Relaxed crystal structures

Ba5Hg3 (P63/mcm), relaxed in r2SCAN:
{"group": "P6_3/mcm", "cell": {"a": 10.255, "c": 7.522}, "sites": [["Ba", "4d", "1/3", "2/3", 0], ["Ba", "6g", 0.2549, 0, 0.25], ["Hg", "6g", 0.6021, 0, 0.25]]}

Ba3Hg5 (P63/mcm), relaxed in r2SCAN:
{"group": "P6_3/mcm", "cell": {"a": 10.682, "c": 5.757}, "sites": [["Hg", "4d", "1/3", "2/3", 0], ["Hg", "6g", 0.176, 0, 0.25], ["Ba", "6g", 0.6344, 0, 0.25]]}

Y5As3 (P63/mcm), relaxed in r2SCAN:
{"group": "P6_3/mcm", "cell": {"a": 8.51, "c": 6.111}, "sites": [["Y", "4d", "1/3", "2/3", 0], ["Y", "6g", 0.2512, 0, 0.25], ["As", "6g", 0.6152, 0, 0.25]]}

Ca3Y2As3 (P63/mcm), relaxed in r2SCAN:
{"group": "P6_3/mcm", "cell": {"a": 8.475, "c": 6.547}, "sites": [["Y", "4d", "1/3", "2/3", 0], ["Ca", "6g", 0.2429, 0, 0.25], ["As", "6g", 0.6045, 0, 0.25]]}

Ca3Mg2Hg3 (P63/mcm), relaxed in r2SCAN:
{"group": "P6_3/mcm", "cell": {"a": 9.006, "c": 6.015}, "sites": [["Mg", "4d", "1/3", "2/3", 0], ["Ca", "6g", 0.2685, 0, 0.25], ["Hg", "6g", 0.6092, 0, 0.25]]}

Ba3Mg2Cd3 (P63/mcm), relaxed in r2SCAN:
{"group": "P6_3/mcm", "cell": {"a": 9.984, "c": 6.463}, "sites": [["Mg", "4d", "1/3", "2/3", 0], ["Ba", "6g", 0.272, 0, 0.25], ["Cd", "6g", 0.5963, 0, 0.25]]}

Ba5Tl3 (P63/mcm), relaxed in r2SCAN:
{"group": "P6_3/mcm", "cell": {"a": 10.527, "c": 7.693}, "sites": [["Ba", "4d", "1/3", "2/3", 0], ["Ba", "6g", 0.2734, 0, 0.25], ["Tl", "6g", 0.6137, 0, 0.25]]}

Ba5Tl3 (P63/mcm), relaxed in PBEsol:
{"group": "P6_3/mcm", "cell": {"a": 10.566, "c": 6.95}, "sites": [["Ba", "4d", "1/3", "2/3", 0], ["Ba", "6g", 0.2661, 0, 0.25], ["Tl", "6g", 0.5993, 0, 0.25]]}
